Relaxed surfaces of La5Si4 (P41212)

Miller indices refer to the conventional cell with roughly a = 7.9 Å, c = 15.4 Å. A slab's termination, or an adsorbate's site, needn't be the most stable one. Unless it was free, the lattice is the bulk crystal's, which may come from another functional.

A (101) slab (40 La and 32 Si atoms), relaxed in PBEsol:
72
Lattice="7.9512 0 0 0 17.2497 0 0 0 29.9394" pbc="T T F"
Si 2.46 9.375 8.233
Si 1.14 5.154 8.313
La 3.737 6.756 8.469
La 7.899 7.809 8.673
Si 6.374 13.509 9.128
La 5.012 10.749 9.157
La 0.988 11.773 9.4
La 2.948 3.122 9.476
Si 2.596 0.164 9.876
La 5.529 0.571 10.066
La 3.79 14.564 10.162
La 7.014 4.091 10.268
Si 1.621 5.887 10.529
La 0.181 15.565 10.496
Si 5.597 8.036 10.685
Si 0.725 1.375 10.804
Si 7.361 9.701 11.129
La 2.499 8.866 11.167
Si 3.311 11.828 11.534
La 6.395 12.691 12.001
Si 1.503 13.389 12.043
Si 4.627 2.825 12.111
La 4.135 5.945 12.326
Si 5.673 15.707 12.391
La 1.515 3.666 12.83
La 3.034 0.158 12.86
La 7.857 7.047 12.883
La 4.999 9.774 13.238
La 6.983 1.108 13.302
Si 6.366 4.142 13.276
La 0.979 10.79 13.767
La 3.841 13.618 14.018
Si 2.698 8.105 14.197
La 0.101 14.618 14.604
Si 5.345 16.234 14.754
Si 2.324 5.799 14.883
Si 6.299 11.938 15.056
Si 1.369 1.503 15.185
La 4.076 3.12 15.335
Si 6.673 9.632 15.743
La 7.817 4.119 15.922
La 4.955 6.947 16.172
La 3.007 16.629 16.638
La 1.023 7.964 16.701
Si 2.391 13.596 16.663
La 7.01 0.33 17.08
La 3.881 10.69 17.057
La 5.49 14.071 17.11
Si 1.697 2.03 17.548
La 0.159 11.792 17.613
Si 0.651 14.913 17.828
Si 5.479 4.348 17.896
La 2.42 5.046 17.938
Si 7.287 5.909 18.405
Si 3.386 8.036 18.81
La 6.474 8.871 18.772
Si 4.7 16.363 19.136
Si 1.622 9.701 19.255
La 4.157 2.172 19.444
Si 5.597 11.85 19.411
La 3.038 13.646 19.672
La 7.766 3.174 19.777
La 1.553 17.166 19.874
Si 6.571 0.324 20.064
La 4.963 5.965 20.54
La 6.924 14.616 20.463
Si 2.399 4.228 20.811
La 1.036 6.988 20.783
La 3.924 9.929 21.267
La 7.713 10.981 21.47
Si 5.116 12.583 21.627
Si 6.436 8.362 21.707

A (110) slab (40 La and 32 Si atoms), relaxed in PBEsol with the first 27 atoms held:
72
Lattice="11.2447 0 0 0 15.3078 0 0 0 26.7359" pbc="T T F"
La 5.622 0 11.276
La 9.186 0.785 11.253
La 2.059 14.523 11.253
Si 6.81 2.919 11.366
La 3.433 3.042 11.384
Si 0.149 3.105 11.386
Si 11.096 12.203 11.386
La 7.811 12.266 11.384
Si 4.434 12.389 11.366
Si 9.169 6.746 12.254
Si 2.076 8.562 12.254
La 6.222 5.719 12.628
La 5.022 9.589 12.628
La 0.814 5.762 12.842
La 10.431 9.546 12.842
Si 3.566 6.932 13.294
Si 7.679 8.376 13.294
La 9.078 3.827 13.442
La 2.166 11.481 13.442
Si 3.566 0.722 13.591
Si 7.679 14.586 13.591
La 0.814 1.892 14.042
La 10.431 13.416 14.042
La 6.222 1.935 14.256
La 5.022 13.373 14.256
Si 9.169 0.908 14.63
Si 2.076 14.4 14.63
La 3.486 3.877 8.07
La 7.758 11.43 8.07
Si 9.184 0.724 8.237
Si 2.061 14.584 8.237
La 6.471 1.911 8.418
La 4.774 13.397 8.418
La 0.601 1.904 8.581
La 10.644 13.404 8.581
Si 3.557 0.978 9.091
Si 7.688 14.329 9.091
Si 5.787 4.561 9.803
La 0 7.654 9.837
Si 5.458 10.746 9.803
Si 1.214 4.747 9.891
Si 10.031 10.561 9.891
La 9.058 4.619 9.993
La 2.187 10.689 9.993
La 3.653 6.891 10.223
La 7.592 8.417 10.223
La 9.196 6.8 15.522
La 5.622 7.654 15.522
La 2.049 8.508 15.522
Si 0.221 4.606 15.567
Si 6.796 4.71 15.588
Si 4.449 10.598 15.588
Si 11.023 10.702 15.567
La 3.472 4.604 15.703
La 7.773 10.704 15.703
La 3.604 0.839 16.702
La 7.641 14.469 16.702
La 0 0 17.014
Si 1.129 2.88 16.985
La 9.098 3.1 16.96
La 2.147 12.208 16.96
Si 10.115 12.428 16.985
Si 5.921 2.986 17.072
Si 5.324 12.322 17.072
Si 3.561 6.977 17.707
Si 7.683 8.33 17.707
La 0.799 5.757 18.359
La 10.445 9.551 18.359
La 6.367 5.658 18.452
Si 9.25 6.719 18.544
Si 1.994 8.589 18.544
La 4.878 9.65 18.452

A (116) slab (100 La and 80 Si atoms), relaxed in PBEsol:
180
Lattice="11.2447 0 0 0 37.0448 0 0 0 26.8765" pbc="T T F"
La 6.344 35.148 7.908
La 0.726 35.21 7.863
La 9.077 32.214 8.198
Si 0.828 32.386 8.264
La 9.412 1.088 8.41
Si 2.156 4.515 8.406
La 5.663 1.349 8.474
La 4.934 15.095 8.541
Si 7.72 3.473 8.641
La 10.37 15.118 8.622
Si 3.559 35.974 8.745
La 7.795 9.993 8.821
La 1.76 18.135 8.933
Si 6.241 32.568 8.934
La 10.412 4.801 8.953
La 5.08 4.867 9.022
La 2.113 12.167 9.033
La 5.553 18.357 8.993
La 9.201 28.247 8.987
La 2.145 7.504 9.065
Si 10.064 7.797 9.099
Si 3.514 20.511 9.118
Si 5.415 7.842 9.227
Si 10.098 12.242 9.155
Si 9.174 35.08 9.16
La 2.066 1.621 9.396
Si 9.155 21.753 9.384
La 0.789 21.915 9.443
La 6.291 21.923 9.443
Si 1.121 24.946 9.431
Si 5.069 12.467 9.496
Si 7.629 16.087 9.468
Si 5.974 24.901 9.563
Si 2.058 15.091 9.75
La 9.153 18.79 9.904
La 9.168 24.781 9.87
La 3.439 32.9 9.948
La 0.842 29.895 9.987
La 6.277 29.897 10.051
La 3.513 26.79 10.265
Si 7.604 36.618 10.268
Si 0.275 26.965 10.423
La 3.531 23.291 10.521
Si 6.936 26.897 10.463
Si 2.025 35.642 10.572
Si 3.608 16.666 10.783
La 7.71 13.135 10.871
Si 9.203 30.655 10.861
La 7.793 6.958 11.016
La 10.664 9.991 11.033
La -0.001 33.196 10.991
Si 4.453 2.549 11.148
Si 10.937 2.597 11.133
Si 11.075 6.945 11.095
La 4.794 10.08 11.05
Si 4.331 6.946 11.195
Si 9.192 15.872 11.316
Si 3.582 29.758 11.335
La 2.095 4.735 11.362
La 10.601 36.627 11.417
La 7.722 2.654 11.455
La 7.599 33.498 11.484
La 4.798 36.482 11.451
Si 0.341 19.637 11.592
Si 6.747 19.587 11.636
La 0.017 13.586 11.674
Si 2.063 11.07 11.883
La 3.513 19.628 11.944
Si 7.73 10.013 11.989
La 6.258 16.571 12.136
La 0.835 16.698 12.126
La 3.675 13.703 12.209
La 9.131 21.653 12.437
La 0.653 24.7 12.371
Si 2.043 31.346 12.385
Si 1.246 21.741 12.46
Si 5.825 21.686 12.455
La 6.438 24.594 12.519
La 9.21 27.746 12.461
Si 7.669 30.498 12.787
Si 3.562 25.498 13.068
La 5.618 28.023 13.093
La 10.456 4.96 13.224
La 1.998 8.039 13.242
Si 9.206 11.583 13.228
La 2.147 1.807 13.272
Si 5.35 1.828 13.308
Si 10.06 1.864 13.325
La 4.963 4.823 13.352
La 9.239 18.147 13.438
La 7.784 36.669 13.438
La 4.963 31.47 13.525
Si 9.206 24.71 13.648
La 1.998 28.255 13.634
Si 10.06 34.43 13.551
La 2.147 34.486 13.604
Si 5.35 34.465 13.568
La 10.456 31.333 13.653
La 5.618 8.271 13.784
Si 3.562 10.795 13.808
Si 7.669 5.795 14.089
La 9.21 8.547 14.415
La 6.438 11.7 14.357
Si 1.246 14.553 14.416
Si 5.825 14.607 14.421
La 9.131 14.641 14.44
Si 2.043 4.947 14.491
La 0.653 11.594 14.506
La 6.258 19.722 14.741
La 3.675 22.59 14.668
La 0.835 19.595 14.751
La 3.513 16.665 14.933
Si 7.73 26.28 14.888
Si 2.063 25.223 14.994
Si 6.747 16.707 15.241
La 0.017 22.708 15.202
Si 0.341 16.656 15.284
La 7.599 2.796 15.392
La 7.722 33.639 15.422
La 4.798 36.857 15.426
Si 3.582 6.535 15.541
La 2.095 31.558 15.515
La 10.601 36.712 15.459
Si 9.192 20.421 15.561
Si 4.331 29.347 15.681
Si 4.453 33.745 15.728
Si 10.937 33.696 15.744
La 4.794 26.214 15.826
La 10.664 26.302 15.844
Si 11.075 29.349 15.781
La -0.001 3.097 15.885
La 7.793 29.335 15.86
Si 9.203 5.639 16.016
La 7.71 23.159 16.005
Si 3.608 19.627 16.093
Si 2.025 0.652 16.305
Si 6.936 9.396 16.414
La 3.531 13.002 16.356
Si 0.275 9.328 16.453
La 3.513 9.503 16.611
Si 7.604 36.72 16.609
La 6.277 6.397 16.825
La 3.439 3.393 16.929
La 0.842 6.398 16.889
La 9.168 11.513 17.007
La 9.153 17.503 16.972
Si 2.058 21.202 17.126
Si 5.974 11.392 17.313
Si 1.121 11.348 17.446
La 0.789 14.378 17.433
La 6.291 14.37 17.434
Si 7.629 20.206 17.408
Si 5.069 23.827 17.38
Si 9.155 14.541 17.492
La 2.066 34.672 17.48
Si 5.415 28.451 17.65
Si 9.174 1.213 17.716
Si 10.098 24.051 17.721
Si 3.514 15.782 17.759
La 2.113 24.127 17.843
Si 10.064 28.497 17.777
La 2.145 28.789 17.811
Si 6.241 3.725 17.943
La 9.201 8.047 17.89
La 5.553 17.937 17.883
La 1.76 18.158 17.944
La 5.08 31.426 17.855
La 10.412 31.493 17.923
Si 3.559 0.32 18.131
La 7.795 26.301 18.056
Si 7.72 32.82 18.235
La 4.934 21.199 18.335
La 10.37 21.175 18.254
La 5.663 34.945 18.403
Si 2.156 31.778 18.47
La 9.412 35.205 18.466
Si 0.828 3.908 18.613
La 9.077 4.08 18.679
La 0.726 1.083 19.013
La 6.344 1.145 18.969

A (112) slab (60 La and 48 Si atoms), relaxed in PBEsol with the first 40 atoms held:
108
Lattice="11.2447 0 0 0 18.994 0 0 0 29.3076" pbc="T T F"
La 7.681 2.177 12.351
La 7.789 5.924 12.388
La 7.681 9.672 12.425
La 9.078 15.421 12.388
La 0 10.291 12.908
La 6.222 17.428 12.852
La 0.814 17.336 13.05
Si 9.169 18.477 13.159
La 3.564 10.937 13.354
Si 10.057 3.964 13.524
La 2.189 4.073 13.583
Si 5.474 4.125 13.618
La 4.808 7.129 14.017
Si 3.566 18.012 14.106
Si 2.076 0.947 14.234
La 10.645 6.967 14.164
Si 2.056 8.338 14.346
Si 0.149 14.786 14.473
La 3.433 14.835 14.512
Si 6.81 14.924 14.599
Si 1.188 12.59 14.709
Si 5.771 12.728 14.835
La 9.056 12.679 14.796
Si 7.679 0.182 14.961
La 5.022 1.553 15.143
Si 7.698 7.573 15.074
Si 9.188 9.502 15.201
La 10.431 1.391 15.29
La 7.811 4.447 15.725
Si 11.096 4.395 15.69
Si 4.434 4.556 15.784
La 9.186 16.577 15.953
Si 3.546 9.037 16.149
La 6.436 10.178 16.257
La 5.622 17.223 16.4
La 0.6 10.086 16.455
La 2.166 2.596 16.919
La 3.456 12.093 16.919
La 2.059 17.842 16.882
La 2.059 6.343 16.956
La 2.217 9.228 8.042
La 2.233 5.455 8.141
La 0.757 1.668 8.404
La 6.325 1.788 8.503
La 5.771 13.582 8.558
Si 3.511 2.775 8.765
Si 4.357 7.36 9.049
Si 11.203 7.48 9.045
La 7.799 7.171 9.107
La 9.211 14.255 9.194
La 10.385 10.402 9.457
Si 9.167 2.203 9.588
La 5.073 10.288 9.661
Si 7.691 4.099 9.861
Si 7.696 11.693 9.866
Si 5.872 18.227 9.966
Si 6.755 15.919 10.114
La 9.049 18.193 10.052
Si 1.107 18.292 10.129
Si 0.169 16.088 10.302
La 3.423 16.164 10.312
Si 2.01 3.513 10.454
La 10.584 4.844 10.56
Si 2.103 10.8 10.562
Si 3.587 12.843 10.553
La 4.881 4.706 10.678
Si 5.558 7.711 11.125
Si 10.012 7.886 11.186
La 3.511 0.879 11.327
La 2.183 7.753 11.27
Si 9.227 12.345 11.634
La 0.867 13.496 11.686
La 0.024 1.609 11.892
La 6.2 13.415 11.941
La 5.625 6.954 17.396
La 0.591 14.134 17.378
La 6.458 13.993 17.612
Si 3.576 15.216 17.725
La 9.191 7.584 17.848
Si 4.395 0.621 18.118
La 7.798 0.645 18.221
Si 11.147 0.761 18.161
La 10.475 3.836 18.618
Si 7.706 16.656 18.64
La 4.969 3.688 18.704
La 9.047 11.456 18.661
Si 9.184 14.73 18.72
Si 7.637 5.022 18.855
Si 5.766 11.403 19.031
Si 1.167 11.623 19.145
La 3.404 9.317 19.246
Si 6.839 9.21 19.274
Si 2.062 4.384 19.414
Si 0.125 9.365 19.464
Si 2.028 15.913 19.51
Si 3.53 6.299 19.676
La 10.517 17.301 19.824
La 4.837 17.178 19.903
La 3.535 13.281 20.127
La 2.157 1.331 20.203
Si 5.427 1.134 20.261
Si 10.135 1.255 20.26
Si 9.108 5.911 20.548
La 0.073 13.882 20.674
La 0.755 6.68 20.767
La 6.211 6.738 20.912
La 7.864 2.963 21.103
La 9.036 8.858 21.256

A (110) slab (40 La and 32 Si atoms), relaxed in PBEsol with the first 30 atoms held:
72
Lattice="11.2447 0 0 0 15.3078 0 0 0 26.8847" pbc="T T F"
Si 6.81 2.919 11.366
La 3.433 3.042 11.384
Si 0.149 3.105 11.386
Si 11.096 12.203 11.386
La 7.811 12.266 11.384
Si 4.434 12.389 11.366
Si 9.169 6.746 12.254
Si 2.076 8.562 12.254
La 6.222 5.719 12.628
La 5.022 9.589 12.628
La 0.814 5.762 12.842
La 10.431 9.546 12.842
Si 3.566 6.932 13.294
Si 7.679 8.376 13.294
La 9.078 3.827 13.442
La 2.166 11.481 13.442
Si 3.566 0.722 13.591
Si 7.679 14.586 13.591
La 0.814 1.892 14.042
La 10.431 13.416 14.042
La 6.222 1.935 14.256
La 5.022 13.373 14.256
Si 9.169 0.908 14.63
Si 2.076 14.4 14.63
Si 0.149 4.549 15.499
La 3.433 4.612 15.501
Si 6.81 4.735 15.518
Si 4.434 10.573 15.518
La 7.811 10.696 15.501
Si 11.096 10.759 15.499
La 7.736 11.527 8.12
Si 2.049 14.557 8.332
Si 9.245 0.902 8.355
La 6.376 1.974 8.468
La 4.79 13.421 8.466
La 0.776 1.985 8.578
La 10.623 13.476 8.61
Si 7.71 14.46 9.096
Si 3.565 0.815 9.283
La 11.17 7.665 9.839
Si 5.453 10.754 9.807
Si 5.876 4.604 9.86
Si 1.095 4.787 9.942
Si 10.037 10.583 9.873
La 9.064 4.564 9.952
La 2.182 10.704 9.983
La 3.547 6.722 10.184
La 7.536 8.371 10.226
La 5.647 -0.001 11.368
La 9.195 0.824 11.357
La 2.021 14.492 11.38
La 9.224 6.838 15.505
La 5.598 7.653 15.517
La 2.05 8.477 15.527
La 3.708 0.717 16.658
La 7.698 14.376 16.7
La 9.063 3.05 16.902
La 2.181 12.218 16.933
Si 10.149 12.441 16.943
La 0.075 0.011 17.045
Si 1.208 2.929 17.012
Si 5.369 12.258 17.025
Si 5.792 3.1 17.078
Si 7.679 8.468 17.602
Si 3.535 6.806 17.788
La 0.621 5.822 18.274
La 10.468 9.639 18.306
La 6.455 5.767 18.419
La 4.869 9.628 18.417
Si 2 8.556 18.53
Si 9.195 6.903 18.552
La 3.509 3.873 18.764

A (112) slab (60 La and 48 Si atoms), relaxed in PBEsol with the first 48 atoms held:
108
Lattice="11.2447 0 0 0 18.994 0 0 0 30.2728" pbc="T T F"
Si 3.546 9.037 12.1
La 6.436 10.178 12.209
La 0.6 10.086 12.407
La 5.622 17.223 12.351
La 2.059 17.842 12.834
La 2.166 2.596 12.871
La 2.059 6.343 12.908
La 3.456 12.093 12.871
La 0.6 14.099 13.335
La 5.622 6.963 13.39
La 6.436 14.007 13.533
Si 3.546 15.149 13.641
La 9.186 7.608 13.837
Si 4.434 0.635 14.006
La 7.811 0.745 14.066
Si 11.096 0.796 14.1
La 10.431 3.8 14.5
La 5.022 3.639 14.647
Si 9.188 14.683 14.589
Si 7.698 16.612 14.716
Si 7.679 5.01 14.829
Si 5.771 11.457 14.956
La 9.056 11.506 14.995
Si 1.188 11.595 15.081
Si 6.81 9.262 15.191
Si 0.149 9.4 15.317
La 3.433 9.351 15.278
Si 2.056 15.847 15.444
Si 2.076 4.245 15.557
La 10.645 17.218 15.626
Si 3.566 6.174 15.684
La 4.808 17.057 15.773
La 2.189 1.118 16.207
Si 5.474 1.067 16.172
Si 10.057 1.228 16.266
La 3.564 13.249 16.436
Si 9.169 5.708 16.631
La 0.814 6.85 16.74
La 6.222 6.758 16.938
La 0 13.894 16.882
La 7.681 3.015 17.439
La 9.078 8.764 17.402
La 7.681 14.514 17.365
La 7.789 18.261 17.402
La 0 3.634 17.922
La 6.222 10.771 17.866
La 0.814 10.679 18.064
Si 9.169 11.82 18.173
La 11.128 1.552 8.334
La 9.021 15.518 8.553
La 7.726 2.353 8.737
La 6.23 17.479 8.897
La 0.804 17.396 9.095
Si 9.14 18.442 9.25
Si 10.119 4.08 9.506
Si 5.37 4.122 9.561
La 3.321 10.822 9.642
La 2.199 4.128 9.654
La 4.911 7.062 9.902
La 10.523 7.107 9.971
Si 3.548 17.914 10.137
Si 2.061 0.894 10.258
Si 0.103 14.782 10.304
Si 2.096 8.135 10.37
La 3.416 14.867 10.531
Si 6.837 14.932 10.506
Si 1.17 12.622 10.725
Si 5.744 12.731 10.741
La 9.071 12.671 10.91
Si 7.624 0.204 10.974
La 4.953 1.54 11.098
La 10.446 1.461 11.236
Si 7.72 7.559 11.171
Si 9.176 9.457 11.358
La 7.787 4.59 11.596
Si 4.414 4.613 11.727
Si 11.067 4.599 11.659
La 9.152 16.593 11.915
La 3.499 4.341 18.471
Si 10.007 16.268 18.54
La 2.17 16.363 18.514
Si 5.452 16.287 18.636
Si 3.547 11.361 18.939
La 4.834 0.414 19.035
La 10.568 0.343 19.222
Si 2.095 13.329 19.217
Si 1.992 1.715 19.281
Si 0.157 8.152 19.532
La 3.462 8.106 19.629
Si 6.801 8.215 19.559
Si 1.14 5.958 19.676
Si 5.867 6.011 19.822
La 9.068 6.003 19.753
Si 7.713 12.665 19.888
Si 7.666 1.044 20.017
Si 9.162 2.987 20.188
La 4.998 13.724 20.252
La 10.417 13.751 20.336
La 8.978 10.017 20.629
La 7.811 16.803 20.598
Si 11.109 16.678 20.691
Si 4.348 16.742 20.768
Si 3.543 2.32 21.032
La 6.323 3.506 21.258
La 0.778 3.513 21.359
La 2.006 18.701 21.585
La 2.091 15 21.701
La 5.521 0.224 21.946

A (106) slab (100 La and 80 Si atoms), relaxed in PBEsol with the first 82 atoms held:
180
Lattice="7.9512 0 0 0 50.103 0 0 0 29.6648" pbc="T T F"
Si 3.348 3.981 12.048
Si 2.416 16.867 12.128
La 7.8 38.108 12.122
Si 6.284 9.311 12.245
Si 1.349 29.192 12.192
Si 5.324 20.077 12.614
Si 2.308 39.958 12.562
La 3.824 11.162 12.684
Si 6.392 32.403 12.679
La 6.979 26.96 12.842
Si 7.323 45.289 12.758
La 0.972 1.733 12.899
La 6.419 4.388 12.871
La 3.884 7.011 12.853
Si 5.643 13.711 12.945
La 5.508 16.913 12.871
La 1 47.931 12.944
La 6.951 22.591 13.036
La 4.127 34.309 13.295
La 4.068 30.212 13.447
Si 1.559 4.783 13.503
Si 4.603 24.637 13.459
Si 2.627 42.159 13.567
Si 5.535 36.916 13.733
Si 6.602 49.642 13.668
La 0.092 11.487 13.788
Si 0.628 17.062 13.777
La 0.151 7.389 13.94
La 2.976 19.107 14.199
Si 1.668 27.987 14.29
La 4.948 39.965 14.337
La 4.975 43.871 14.292
La 3.004 14.739 14.393
La 1.532 24.785 14.364
La 7.859 34.687 14.382
La 2.444 37.311 14.364
Si 3.348 46.513 14.477
Si 2.416 9.296 14.557
Si 1.349 21.621 14.621
La 7.8 30.537 14.551
Si 6.284 1.74 14.674
Si 5.324 12.506 15.044
Si 2.308 32.387 14.991
La 3.824 3.591 15.114
Si 6.392 24.832 15.108
Si 7.323 37.718 15.187
La 5.508 9.342 15.3
La 6.979 19.389 15.272
La 0.972 44.265 15.328
La 6.419 46.92 15.3
La 3.884 49.543 15.283
Si 5.643 6.14 15.374
La 1 40.36 15.373
La 6.951 15.02 15.465
La 4.127 26.738 15.725
Si 4.603 17.066 15.888
La 4.068 22.641 15.877
Si 1.559 47.315 15.932
Si 2.627 34.588 15.996
Si 6.602 42.071 16.098
La 0.092 3.916 16.218
Si 0.628 9.491 16.206
Si 5.535 29.345 16.162
La 0.151 49.921 16.369
La 2.976 11.536 16.629
Si 1.668 20.416 16.72
La 4.975 36.3 16.721
La 3.004 7.168 16.822
La 1.532 17.214 16.794
La 7.859 27.116 16.812
La 2.444 29.74 16.794
La 4.948 32.394 16.766
Si 3.348 38.942 16.907
Si 2.416 1.725 16.986
La 7.8 22.966 16.98
Si 1.349 14.05 17.05
Si 6.284 44.272 17.103
Si 2.308 24.816 17.42
Si 5.324 4.935 17.473
Si 6.392 17.261 17.537
La 3.824 46.123 17.543
Si 7.323 30.147 17.617
La 3.886 49.493 8.382
La 3.908 45.398 8.874
Si 5.851 47.574 8.945
Si 5.469 1.845 9.022
Si 0.997 32.22 9.202
La 3.012 34.287 9.323
La 5.082 9.098 9.399
La 2.443 2.325 9.497
La 0.875 39.951 9.641
Si 1.607 43.026 9.595
La 7.811 45.547 9.615
La 5.037 4.946 9.66
La 7.749 49.771 9.683
Si 3.418 11.534 9.811
La 3.056 29.993 9.769
Si 1.371 36.795 9.835
Si 3.093 7.201 9.86
Si 6.051 16.757 10.025
Si 2.202 47.538 10.13
La 3.958 18.812 10.219
Si 7.315 2.675 10.365
La 6.437 12.008 10.381
La 5.821 24.618 10.44
La 7.108 34.438 10.383
La 0.969 5.351 10.536
La 3.832 14.588 10.532
La 6.977 30.261 10.476
Si 5.527 21.385 10.631
La 1.113 9.31 10.688
Si 5.088 27.94 10.665
Si 6.099 39.97 10.841
La 4.029 41.939 10.821
Si 4.628 32.276 11.018
Si 1.556 12.412 11.079
La 4.01 37.784 11.115
Si 2.568 49.761 11.07
Si 6.631 7.14 11.2
La 7.882 18.978 11.31
Si 5.468 44.538 11.333
La 0.093 15.007 11.493
Si 0.572 24.551 11.466
La 2.811 26.564 11.79
Si 1.729 35.498 11.822
La 4.924 1.302 11.887
La 2.39 44.888 11.949
La 4.957 47.577 11.883
La 2.991 22.347 12.04
La 7.814 42.308 12.013
La 1.481 32.401 12.076
La 5.457 1.727 17.588
La 6.967 11.781 17.625
La 6.365 39.342 17.716
La 3.839 41.923 17.652
La 0.948 32.825 17.778
La 0.981 36.653 17.782
Si 5.704 48.733 17.843
La 6.787 7.563 17.875
Si 4.548 9.577 18.198
La 4.068 19.12 18.172
Si 1.493 39.693 18.331
La 3.906 15.15 18.355
Si 2.656 26.988 18.465
Si 0.653 1.851 18.647
Si 5.531 21.716 18.586
Si 6.544 34.47 18.595
La 0.034 46.447 18.55
La 0.054 42.292 18.844
Si 2.123 44.261 18.824
Si 1.113 6.188 19
Si 1.551 12.743 19.034
La 5.089 24.817 18.977
La 7.808 19.54 19.132
La 4.944 28.777 19.129
La 3.002 3.867 19.189
La 1.846 9.51 19.225
La 2.462 22.12 19.284
Si 3.339 31.453 19.3
La 3.132 49.793 19.282
La 7.933 15.316 19.446
Si 6.177 36.692 19.535
Si 2.076 17.371 19.64
Si 7.068 26.926 19.804
Si 5.347 47.436 19.829
La 7.032 4.134 19.895
Si 7.394 22.593 19.854
La 1.061 29.181 20.004
La 3.773 34.459 19.982
La 3.835 38.684 20.05
La 4.85 44.28 20.024
Si 5.582 41.204 20.07
La 6.419 31.802 20.168
La 1.107 25.03 20.266
La 6.987 49.943 20.341
Si 4.973 1.907 20.463
Si 1.494 32.282 20.643
Si 1.875 36.656 20.72
La 7.884 38.833 20.791
La 7.862 34.738 21.282

A (102) slab (40 La and 32 Si atoms), relaxed in PBEsol:
72
Lattice="7.9512 0 0 0 22.073 0 0 0 27.1058" pbc="T T F"
Si 5.729 4.102 8.008
La 3.981 1.808 8.674
La 3.29 5.736 8.827
La 5.146 16.869 8.856
Si 4.478 8.418 9.192
La 6.923 6.495 9.316
La 0.938 17.778 9.361
Si 6.419 19.542 9.356
Si 6.047 21.896 9.444
La 7.891 2.442 9.573
La 1.539 9.105 9.61
Si 5.604 13.985 9.556
La 2.458 14.489 9.618
La 4.23 11.379 9.957
Si 5.356 4 10.339
Si 6.378 9.366 10.335
Si 7.432 15.301 10.397
La 3.842 20.206 10.868
Si 2.395 0.955 11.116
La 7.785 12.205 11.118
Si 1.336 6.383 11.238
Si 3.306 17.016 11.274
La 0.122 20.993 11.513
La 5.472 1.391 11.999
La 2.889 3.846 12.043
La 6.435 17.863 12.035
La 4.069 7.734 12.08
Si 2.672 12.844 12.214
Si 1.55 18.437 12.218
Si 2.351 10.409 12.267
La 5.027 14.673 12.408
Si 0.57 1.807 12.519
La 7.794 8.61 12.83
La 6.969 4.618 12.905
La 1.027 15.498 13.073
Si 5.612 20.573 13.425
Si 1.636 6.177 13.68
La 5.003 11.252 14.033
La 2.993 0.06 14.201
La 3.819 18.14 14.276
Si 4.546 2.871 14.587
La 1.051 12.077 14.698
Si 6.326 16.342 14.839
Si 5.526 8.314 14.888
Si 6.648 13.906 14.892
La 0.094 19.016 15.026
La 6.864 0.832 15.063
La 1.496 3.287 15.107
La 2.459 8.887 15.071
La 4.097 5.757 15.592
Si 7.281 9.735 15.832
Si 5.311 20.367 15.867
Si 6.37 3.723 15.989
La 3.809 14.546 15.988
La 7.818 6.544 16.237
Si 3.456 11.45 16.708
Si 1.38 0.677 16.767
Si 2.402 17.385 16.771
La 0.254 15.371 17.148
La 3.916 2.236 17.533
La 6.434 12.262 17.488
Si 1.628 12.765 17.55
La 5.514 17.645 17.496
Si 2.072 4.854 17.661
Si 2.443 7.208 17.75
La 4.914 8.973 17.745
La 2.948 20.256 17.79
Si 0.503 18.332 17.914
La 1.171 9.881 18.249
La 7.265 21.014 18.279
La 0.006 2.869 18.432
Si 1.753 0.575 19.098

A (111) slab (40 La and 32 Si atoms), relaxed in PBEsol with the first 27 atoms held:
72
Lattice="11.2447 0 0 5.6224 16.3077 0 0 0 25.9458" pbc="T T F"
La 6.436 3.677 11.028
Si 9.169 14.812 11.032
La 6.222 15.905 11.035
Si 7.698 6.508 11.441
Si 9.188 4.62 11.854
Si 5.474 10.225 11.881
La 13.434 10.285 11.9
Si 10.057 10.406 11.927
La 10.645 7.343 12.146
La 4.808 7.229 12.332
Si 13.301 5.975 12.352
La 7.681 12.449 12.557
La 11.245 13.178 12.848
Si 5.771 1.623 13.103
La 9.056 1.681 13.127
La 14.808 13.922 13.098
Si 1.188 1.79 13.185
La 7.789 8.839 13.562
Si 12.433 15.887 13.94
La 3.564 3.755 14.027
La 9.056 15.996 13.998
Si 5.771 16.054 14.022
La 11.245 4.499 14.277
La 7.681 5.228 14.568
La 4.808 10.448 14.793
Si 13.301 11.702 14.773
La 10.645 10.334 14.979
La 3.446 3.668 7.983
Si 11.393 3.687 7.979
Si 6.716 3.816 8.069
La 8.959 15.946 8.181
La 13.392 10.648 8.472
La 9.075 1.721 8.622
Si 1.181 1.668 8.736
Si 5.744 1.7 8.701
La 5.553 6.546 8.812
La 9.139 5.528 8.854
La 13.126 7.01 9.473
La 10.423 12.34 9.493
La 5.014 12.325 9.635
Si 7.718 13.541 9.609
Si 4.4 9.228 9.917
Si 11.101 9.407 9.904
La 7.805 9.296 10.055
Si 14.812 14.983 10.184
Si 13.351 13.013 10.399
Si 3.59 4.847 10.794
La 12.064 15.925 10.774
La 11.854 3.725 10.904
La 3.485 1.628 11.001
Si 9.191 13.106 15.139
Si 10.04 7.231 15.232
Si 5.441 7.298 15.281
La 13.404 7.271 15.365
Si 7.709 11.201 15.626
Si 9.165 2.961 16.082
La 6.48 13.982 16.06
La 14.733 16.074 16.12
La 6.246 1.83 16.179
Si 14.792 12.914 16.223
La 0.82 1.693 16.33
La 11.85 13.927 16.294
Si 2.043 4.51 16.56
Si 3.555 2.697 16.856
La 7.824 8.271 17.066
Si 11.016 8.277 17.178
Si 4.496 8.413 17.189
Si 7.613 4.3 17.41
La 13.359 10.262 17.501
La 4.848 5.34 17.593
La 10.463 5.352 17.647
La 5.554 11.138 17.677
